Relaxed structures: Im-3m Mo(110) on P42/mnm CoF2(100)

2 cells of Mo(110) on 1 of CoF2(100), with [001] along [001]; the film is strained by +4.0% and +0.9% in the plane and −1.9% along its normal. The learned potential PET-MAD placed the film on the substrate, for up to three pairs of terminations. DFT then relaxed up to 6 Å on each side of the interface, with the rest of the substrate held and the rest of the film rigid, and the same atoms of each slab alone.

The interface (8 Co, 16 F and 12 Mo atoms), relaxed in r2SCAN+rVV10:
36
Lattice="3.1789 0 0 0 4.6316 0 0 0 44.8" pbc="T T F"
F 3.176 1.695 7.23
Co 1.587 2.273 8.185
F 0 3.332 9.062
F 1.589 0.962 9.682
Co 3.178 0.003 10.562
F 1.588 3.704 11.461
F 0 1.393 11.998
Co 1.589 2.316 12.903
F 0 3.226 13.814
F 1.589 0.91 14.309
Co 0 0 15.219
F 1.589 3.721 16.129
F 0 1.405 16.625
Co 1.589 2.316 17.535
F 0 3.226 18.445
F 1.589 0.91 18.941
Co 0 0 19.851
F 1.589 3.742 20.808
F 0 1.456 21.233
Co 1.589 2.312 22.217
F 3.177 3.048 23.273
F 1.587 0.656 23.423
Co 3.178 0.12 24.543
F 1.584 2.471 25.441
Mo 3.174 1.506 26.762
Mo 1.584 4.102 26.766
Mo 1.584 1.715 28.93
Mo 3.172 3.982 28.931
Mo 3.173 1.701 31.109
Mo 1.583 4.026 31.087
Mo 1.583 1.711 33.27
Mo 3.172 4.027 33.27
Mo 3.176 1.71 35.476
Mo 1.586 4.026 35.476
Mo 1.586 1.708 37.524
Mo 3.176 4.024 37.524

The slab of P42/mnm CoF2(100) alone (8 Co and 16 F atoms), relaxed in r2SCAN+rVV10:
24
Lattice="3.1789 0 0 0 4.6316 0 0 0 32" pbc="T T F"
F 3.176 1.695 6.85
Co 1.587 2.273 7.806
F 0 3.332 8.682
F 1.589 0.962 9.302
Co 3.178 0.003 10.182
F 1.588 3.704 11.082
F 0 1.393 11.618
Co 1.589 2.316 12.523
F 0 3.226 13.434
F 1.589 0.91 13.929
Co 0 0 14.839
F 1.589 3.721 15.749
F 0 1.405 16.245
Co 1.589 2.316 17.155
F 0 3.226 18.065
F 1.589 0.91 18.561
Co 0 0 19.471
F 1.59 3.712 20.373
F 3.177 1.393 20.909
Co 1.588 2.324 21.807
F 3.177 3.272 22.69
F 1.591 1.006 23.3
Co 0.002 4.595 24.188
F 1.592 4.001 25.149

The strained slab of Im-3m Mo(110) alone (12 Mo atoms), relaxed in r2SCAN+rVV10:
12
Lattice="3.1789 0 0 0 4.6316 0 0 0 24" pbc="T T F"
Mo 3.166 1.709 6.649
Mo 1.577 4.025 6.649
Mo 1.576 1.709 8.7
Mo 3.166 4.025 8.7
Mo 3.166 1.709 10.882
Mo 1.576 4.025 10.882
Mo 1.576 1.709 13.075
Mo 3.166 4.025 13.075
Mo 3.169 1.708 15.281
Mo 1.58 4.024 15.281
Mo 1.58 1.706 17.328
Mo 3.169 4.022 17.328
